Relaxed structures from a DFT study of the aqueous cleavage of the Si-Si bond of SiH(SiH3)2-SiH3 (a cluster model of silicon) by water (helped by HF); 3 further explicit waters

They can include metastable forms and fragments. Learned potentials proposed many of the starting structures.

The reactants' complex (1 F, 19 H, 4 O and 4 Si atoms, singlet), relaxed in B3LYP-D4 in a continuum of water:
28
pbc="F F F"
Si -0.507 -2.58 -1.072
Si -1.176 -0.371 -0.651
Si -3.486 -0.313 -0.243
Si -0.678 0.961 -2.516
O 1.749 2.394 0.028
F 0.743 -0.19 3.294
O 0.233 2.322 2.315
O 1.784 -1.595 1.648
O 2.701 -0.118 -0.351
H -0.728 -3.446 0.116
H -1.307 -3.126 -2.202
H 0.929 -2.644 -1.448
H -0.462 0.151 0.542
H -3.944 1.079 0.018
H -3.84 -1.149 0.935
H -4.223 -0.834 -1.425
H 0.762 0.861 -2.874
H -1.48 0.498 -3.68
H -1.006 2.389 -2.261
H 2.453 3.041 0.187
H 1.202 2.398 0.853
H 1.2 -0.791 2.59
H -0.706 2.358 2.079
H 0.365 1.419 2.678
H 2.553 -2.055 2.021
H 2.133 -1.051 0.878
H 2.356 0.807 -0.245
H 2.379 -0.416 -1.216

The products' complex (1 F, 19 H, 4 O and 4 Si atoms, singlet), relaxed in B3LYP-D4 in a continuum of water:
28
pbc="F F F"
Si 1.978 0.82 2.668
Si 1.993 -0.546 0.749
Si 1.567 -2.791 1.291
Si -1.992 0.658 1.328
O -0.915 -1.667 -1.675
F -1.465 2.23 -2.954
O 0.843 -0.089 -0.366
O 0.576 2.421 -1.158
O -2.415 0.029 -3.06
H 0.813 0.532 3.544
H 1.944 2.261 2.299
H 3.221 0.564 3.447
H 3.357 -0.448 0.149
H 0.236 -2.935 1.938
H 2.608 -3.27 2.239
H 1.598 -3.652 0.078
H -0.981 1.723 1.528
H -3.186 0.971 2.155
H -1.439 -0.649 1.752
H -0.175 2.404 -1.792
H -0.395 -2.254 -2.245
H 0.767 0.869 -0.648
H -2.462 -0.283 -3.978
H -2.391 0.606 -0.097
H -0.246 -1.109 -1.201
H 0.267 2.963 -0.416
H -1.843 -0.635 -2.569
H -1.865 1.278 -3.009
